Relaxed structures from a DFT study of these cases:
- Mo(CO)6 adsorbed on a full inhibitor layer of methanethiol (bound by MeSH + OH* → CH3S* + H2O; 4.5 per nm²) on amorphous Al2O3 with 7.2 OH per nm²
- the reaction [CH3S]* + Mo(CO)6 → [CH3S]Mo(CO)5* + CO at a full inhibitor layer of methanethiol (bound by MeSH + OH* → CH3S* + H2O; 4.5 per nm²) on amorphous Al2O3 with 7.2 OH per nm²
- the reaction Mo(CO)6 → Mo(CO)5* + CO at a full inhibitor layer of methanethiol (bound by MeSH + OH* → CH3S* + H2O; 4.5 per nm²) on amorphous Al2O3 with 7.2 OH per nm²
- Mo(CO)6 adsorbed on a full inhibitor layer of methanethiol (bound by MeSH + OH* → CH3S* + H2O; 4.5 per nm²), less one molecule per cell, on amorphous Al2O3 with 7.2 OH per nm²
- the reaction [CH3S]* + Mo(CO)6 → [CH3S]Mo(CO)5* + CO at a full inhibitor layer of methanethiol (bound by MeSH + OH* → CH3S* + H2O; 4.5 per nm²), less one molecule per cell, on amorphous Al2O3 with 7.2 OH per nm²
- the reaction Mo(CO)6 → Mo(CO)5* + CO at a full inhibitor layer of methanethiol (bound by MeSH + OH* → CH3S* + H2O; 4.5 per nm²), less one molecule per cell, on amorphous Al2O3 with 7.2 OH per nm²

They can include metastable forms and reference structures, such as a clean host or a free molecule. Learned potentials proposed many of the starting structures, and made any amorphous part.

A slab (Al36C4H22O57S4), relaxed in r2SCAN+rVV10 with the first 52 atoms held:
123
Lattice="10.3634 0 0 -0.0736 10.699 0 0 0 27.5" pbc="T T F"
H 0.559 4.656 6
H 9.607 0.713 6.199
H 5.632 10.403 6.731
O 0.467 5.129 6.829
O 9.748 10.666 6.761
H 9.216 6.821 7.071
O 5.081 10.394 7.52
H 5.85 3.325 7.611
H 1.074 0.032 7.696
O 8.667 6.339 7.703
O 9.895 2.857 7.856
O 7.309 9.059 7.923
O 7.394 1.112 8.008
O 5.21 2.731 8.013
O 2.407 3.369 8.13
Al 9.449 4.684 8.081
Al 1.776 5.05 8.104
O 2.843 6.349 8.106
Al 8.641 10.293 8.097
O 1.708 0.529 8.281
Al 1.059 2.227 8.485
Al 5.694 1.061 8.626
O 7.882 4.029 8.639
O 9.609 8.793 8.656
Al 8.473 2.212 8.85
Al 5.698 9.097 8.78
Al 8.071 7.672 8.858
O 3.776 9.044 9.201
Al 3.864 3.176 9.336
O 0.419 4.942 9.326
O 9.387 0.712 9.424
Al 3.141 7.388 9.432
O 4.031 1.361 9.509
O 6.329 7.542 9.528
Al 2.936 10.63 9.5
O 5.972 10.427 9.972
Al 6.879 4.149 10.114
O 0.801 2.328 10.245
O 5.134 4.168 10.174
Al 10.305 8.272 10.16
O 1.593 7.613 10.329
O 9.011 7.104 10.36
O 7.605 2.534 10.503
O 2.728 4.054 10.619
Al 0.226 0.58 10.739
O 4.096 6.629 10.674
Al 0.954 4.024 10.781
O 1.936 10.629 10.955
O 7.274 5.504 11.122
Al 5.875 6.843 11.183
O 9.971 9.604 11.252
Al 4.009 4.947 11.604
Al 8.886 5.927 11.694
Al 5.912 10.099 11.651
O 10.038 4.536 11.92
Al 8.056 1.861 12.083
Al 1.986 7.24 12.051
O 9.755 1.311 12.209
O 6.432 8.454 12.209
O 6.879 0.619 12.561
O 2.476 5.639 12.566
O 5.219 6.002 12.642
O 4.444 10.505 12.624
O 4.55 3.565 12.725
O 0.325 7.465 12.699
Al 2.58 10.421 12.679
Al 10.109 9.132 12.91
O 2.762 8.537 12.987
O 7.704 3.18 13.172
O 2.353 1.43 13.324
O 8.639 6.001 13.453
O 0.911 10.229 13.547
Al 0.423 1.23 13.703
Al 6.06 3.432 13.747
Al 3.543 2.606 13.823
Al 9.528 4.396 13.803
Al 7.103 8.44 13.929
Al 5.595 0.389 13.973
O 8.864 8.648 14.038
O 0.269 2.95 14.268
Al 2.235 5.312 14.306
Al 5.152 6.17 14.366
O 5.149 1.984 14.482
O 0.526 5.498 14.525
Al 9.884 6.987 14.455
H 1.176 3.273 14.617
Al 2.712 8.209 14.748
O 2.653 3.725 14.785
O 6.711 10.018 14.766
O 9.429 0.948 14.91
O 6.003 4.718 14.925
O 3.438 6.572 14.881
O 6.414 7.216 14.925
O 1.001 8.007 15.301
O 8.635 4.118 15.39
S 3.822 9.891 15.744
Al 8.104 10.677 15.677
Al 7.478 5.492 15.775
Al 9.191 2.521 15.88
H 1.636 0.13 15.984
O 8.881 6.681 15.966
H 0.694 8.539 16.055
O 7.622 1.575 16.349
H 2.911 1.291 16.417
C 2.593 0.252 16.487
H 8.709 7.434 16.567
H 6.997 1.866 17.016
H 0.448 4.84 17.093
S 9.02 9.417 17.265
H 2.41 10.688 17.536
S 0.214 2.461 17.604
S 6.612 5.227 17.824
C 0.372 4.242 18
H 1.275 4.364 18.596
H 9.871 4.568 18.574
H 8.601 6.349 18.711
H 7.16 7.378 18.803
C 8.474 10.17 18.837
H 8.917 0.493 18.902
C 7.532 6.361 18.918
H 7.389 10.141 18.911
H 8.901 9.572 19.639
H 7.371 6.041 19.946

A slab (Al36C10H22MoO63S4), relaxed in r2SCAN+rVV10 with the first 52 atoms held:
136
Lattice="10.3634 0 0 -0.0736 10.699 0 0 0 30" pbc="T T F"
H 0.559 4.656 6
H 9.607 0.713 6.199
H 5.632 10.403 6.731
O 0.467 5.129 6.829
O 9.748 10.666 6.761
H 9.216 6.821 7.071
O 5.081 10.394 7.52
H 5.85 3.325 7.611
H 1.074 0.032 7.696
O 8.667 6.339 7.703
O 9.895 2.857 7.856
O 7.309 9.059 7.923
O 7.394 1.112 8.008
O 5.21 2.731 8.013
O 2.407 3.369 8.13
Al 9.449 4.684 8.081
Al 1.776 5.05 8.104
O 2.843 6.349 8.106
Al 8.641 10.293 8.097
O 1.708 0.529 8.281
Al 1.059 2.227 8.485
Al 5.694 1.061 8.626
O 7.882 4.029 8.639
O 9.609 8.793 8.656
Al 8.473 2.212 8.85
Al 5.698 9.097 8.78
Al 8.071 7.672 8.858
O 3.776 9.044 9.201
Al 3.864 3.176 9.336
O 0.419 4.942 9.326
O 9.387 0.712 9.424
Al 3.141 7.388 9.432
O 4.031 1.361 9.509
O 6.329 7.542 9.528
Al 2.936 10.63 9.5
O 5.972 10.427 9.972
Al 6.879 4.149 10.114
O 0.801 2.328 10.245
O 5.134 4.168 10.174
Al 10.305 8.272 10.16
O 1.593 7.613 10.329
O 9.011 7.104 10.36
O 7.605 2.534 10.503
O 2.728 4.054 10.619
Al 0.226 0.58 10.739
O 4.096 6.629 10.674
Al 0.954 4.024 10.781
O 1.936 10.629 10.955
O 7.274 5.504 11.122
Al 5.875 6.843 11.183
O 9.971 9.604 11.252
Al 4.009 4.947 11.604
Al 8.882 5.929 11.7
Al 5.914 10.1 11.652
O 10.038 4.544 11.921
Al 8.055 1.859 12.084
Al 1.989 7.233 12.052
O 9.756 1.311 12.209
O 6.43 8.448 12.209
O 6.886 0.611 12.567
O 2.487 5.64 12.585
O 5.231 5.997 12.635
O 4.446 10.503 12.621
O 4.559 3.566 12.719
O 0.324 7.464 12.698
Al 2.582 10.425 12.675
Al 10.118 9.138 12.908
O 2.76 8.543 12.974
O 7.699 3.177 13.172
O 2.357 1.434 13.314
O 8.633 5.996 13.471
O 0.917 10.235 13.543
Al 0.429 1.235 13.703
Al 3.548 2.608 13.813
Al 6.059 3.423 13.751
Al 9.557 4.395 13.807
Al 7.117 8.438 13.917
Al 5.59 0.379 13.982
O 8.871 8.653 14.031
O 0.286 2.954 14.255
Al 2.248 5.322 14.346
Al 5.154 6.163 14.349
Al 9.914 6.994 14.448
O 5.149 1.98 14.474
O 0.532 5.499 14.512
H 1.18 3.276 14.623
Al 2.728 8.227 14.735
O 2.683 3.73 14.787
O 6.704 9.991 14.761
O 9.441 0.956 14.914
O 5.996 4.714 14.935
O 3.473 6.602 14.859
O 6.466 7.17 14.906
O 1.018 8.012 15.282
O 8.628 4.132 15.382
Al 7.503 5.563 15.641
S 3.817 9.913 15.736
Al 8.11 10.667 15.658
Al 9.144 2.52 15.89
H 1.595 0.034 16.035
O 8.915 6.704 15.961
H 0.74 8.432 16.112
H 2.817 1.309 16.287
O 7.576 1.558 16.289
C 2.57 0.264 16.463
H 8.725 7.477 16.535
H 6.834 1.77 16.866
O 2.208 5.562 17.155
S 9.009 9.426 17.266
H 2.552 0.089 17.535
S 0.164 2.446 17.612
H 10.108 4.837 17.741
O 5.059 1.838 17.753
C 3.13 5.231 17.763
S 6.777 5.308 17.824
C 4.813 2.858 18.239
C 10.109 4.015 18.455
H 8.728 6.519 18.566
H 7.28 10.126 18.827
C 8.368 10.16 18.813
H 8.806 0.484 18.894
H 9.133 3.938 18.93
C 7.699 6.439 18.907
H 7.235 7.424 18.913
Mo 4.573 4.677 19.076
H 0.503 4.191 19.214
H 8.761 9.568 19.636
C 4.515 6.604 19.79
H 7.691 6.028 19.916
O 2.443 0.669 20.037
O 4.486 7.691 20.147
C 3.093 4.086 20.232
C 1.366 0.56 20.353
C 5.803 4.103 20.617
O 2.244 3.746 20.936
O 6.422 3.75 21.511

A slab (Al36C9H22MoO62S4), relaxed in r2SCAN+rVV10 with the first 52 atoms held:
134
Lattice="10.3634 0 0 -0.0736 10.699 0 0 0 30" pbc="T T F"
H 0.559 4.656 6
H 9.607 0.713 6.199
H 5.632 10.403 6.731
O 0.467 5.129 6.829
O 9.748 10.666 6.761
H 9.216 6.821 7.071
O 5.081 10.394 7.52
H 5.85 3.325 7.611
H 1.074 0.032 7.696
O 8.667 6.339 7.703
O 9.895 2.857 7.856
O 7.309 9.059 7.923
O 7.394 1.112 8.008
O 5.21 2.731 8.013
O 2.407 3.369 8.13
Al 9.449 4.684 8.081
Al 1.776 5.05 8.104
O 2.843 6.349 8.106
Al 8.641 10.293 8.097
O 1.708 0.529 8.281
Al 1.059 2.227 8.485
Al 5.694 1.061 8.626
O 7.882 4.029 8.639
O 9.609 8.793 8.656
Al 8.473 2.212 8.85
Al 5.698 9.097 8.78
Al 8.071 7.672 8.858
O 3.776 9.044 9.201
Al 3.864 3.176 9.336
O 0.419 4.942 9.326
O 9.387 0.712 9.424
Al 3.141 7.388 9.432
O 4.031 1.361 9.509
O 6.329 7.542 9.528
Al 2.936 10.63 9.5
O 5.972 10.427 9.972
Al 6.879 4.149 10.114
O 0.801 2.328 10.245
O 5.134 4.168 10.174
Al 10.305 8.272 10.16
O 1.593 7.613 10.329
O 9.011 7.104 10.36
O 7.605 2.534 10.503
O 2.728 4.054 10.619
Al 0.226 0.58 10.739
O 4.096 6.629 10.674
Al 0.954 4.024 10.781
O 1.936 10.629 10.955
O 7.274 5.504 11.122
Al 5.875 6.843 11.183
O 9.971 9.604 11.252
Al 4.009 4.947 11.604
Al 8.883 5.929 11.7
Al 5.914 10.099 11.652
O 10.039 4.544 11.921
Al 8.055 1.859 12.084
Al 1.989 7.233 12.053
O 9.756 1.311 12.209
O 6.43 8.448 12.208
O 6.886 0.61 12.566
O 2.487 5.64 12.585
O 5.231 5.997 12.635
O 4.447 10.502 12.623
O 4.558 3.566 12.719
O 0.323 7.464 12.698
Al 2.582 10.425 12.676
Al 10.117 9.138 12.908
O 2.76 8.542 12.976
O 7.698 3.177 13.171
O 2.358 1.433 13.315
O 8.633 5.996 13.471
O 0.917 10.235 13.543
Al 0.43 1.236 13.703
Al 6.059 3.423 13.75
Al 3.548 2.608 13.814
Al 9.559 4.395 13.807
Al 7.116 8.437 13.916
Al 5.592 0.381 13.98
O 8.87 8.655 14.031
O 0.288 2.955 14.252
Al 2.249 5.322 14.345
Al 5.154 6.164 14.349
Al 9.915 6.994 14.448
O 5.15 1.981 14.474
O 0.534 5.499 14.513
H 1.182 3.276 14.622
Al 2.727 8.228 14.737
O 2.685 3.73 14.788
O 6.702 9.991 14.759
O 9.443 0.957 14.915
O 5.996 4.714 14.935
O 3.473 6.602 14.859
O 6.467 7.17 14.905
O 1.016 8.012 15.283
O 8.629 4.13 15.381
Al 7.504 5.562 15.639
S 3.812 9.912 15.743
Al 8.111 10.666 15.652
Al 9.142 2.519 15.893
H 1.59 0.031 16.049
O 8.915 6.702 15.96
H 0.735 8.44 16.108
H 2.812 1.3 16.32
O 7.575 1.554 16.284
C 2.563 0.253 16.483
H 8.723 7.474 16.535
H 6.826 1.764 16.854
O 2.222 5.56 17.164
S 9.006 9.419 17.257
H 2.539 0.065 17.553
S 0.158 2.446 17.618
O 5.075 1.823 17.721
H 10.118 4.843 17.724
C 3.139 5.216 17.772
S 6.776 5.318 17.822
C 4.832 2.845 18.208
C 10.117 4.028 18.446
H 8.727 6.527 18.564
H 7.307 10.144 18.839
C 8.395 10.163 18.81
H 8.846 0.483 18.884
H 9.143 3.962 18.927
C 7.7 6.439 18.912
H 7.232 7.422 18.934
Mo 4.587 4.644 19.074
H 0.516 4.205 19.199
H 8.788 9.564 19.628
C 4.518 6.553 19.838
H 7.703 6.015 19.915
C 3.11 4.005 20.214
O 4.486 7.627 20.229
C 5.825 4.042 20.597
O 2.268 3.617 20.899
O 6.459 3.675 21.475
